Relaxed surfaces of BaCaPH (R3m)

Miller indices refer to the conventional cell with roughly a = 4.3 Å, c = 17.4 Å. A slab's termination, or an adsorbate's site, needn't be the most stable one. Unless it was free, the lattice is the bulk crystal's, which may come from another functional.

A (0001) slab (4 Ba, 4 Ca, 4 H and 4 P atoms), relaxed in r2SCAN+rVV10 with the first 6 atoms held:
16
Lattice="4.3845 0 0 0 7.5942 0 0 0 28.479" pbc="T T F"
Ba 0 0 12.7
Ba 2.192 3.797 12.7
H 0 2.531 14.24
H 2.192 6.329 14.24
Ca 2.192 1.266 15.921
Ca 0 5.063 15.921
H 0 0.235 8.486
Ca 2.192 6.561 9.496
Ca 0 2.303 9.638
P 0 5.025 10.775
P 2.192 1.294 11.066
P 0 7.581 17.215
P 2.192 3.812 17.313
Ba 2.192 6.441 18.985
Ba 0 2.406 19.124
H 2.192 1.216 20.343

A (10-17) slab (7 Ba, 7 Ca, 7 H and 7 P atoms), relaxed in r2SCAN+rVV10 with the first 12 atoms held:
28
Lattice="4.3845 0 0 -2.1923 10.8944 0 0 0 30.6356" pbc="T T F"
H 2.192 3.489 12.319
Ba 0 1.564 12.835
P 0 10.348 13.609
Ca 2.192 8.586 13.897
H 0 6.577 14.529
Ba 2.192 4.652 15.044
P 0 2.542 15.818
Ca 2.192 0.779 16.107
H 2.192 9.665 16.738
Ba 0 7.74 17.254
P 2.192 5.63 18.028
Ca 0 3.867 18.316
H 0 7.96 8.226
Ba 2.192 6.35 8.347
P 0 4.215 9.259
Ca 2.192 2.732 9.872
H 0 0.672 10.256
Ba 0 9.403 10.492
P 2.192 7.334 11.41
Ca 0 5.624 11.659
H 2.192 1.95 19.204
Ba 2.192 10.841 19.488
P 0 8.689 20.36
Ca 2.192 6.874 20.461
H 0 4.718 20.944
Ba 2.192 3.081 21.724
P 0 1.029 22.468
Ca 0 10.252 22.683
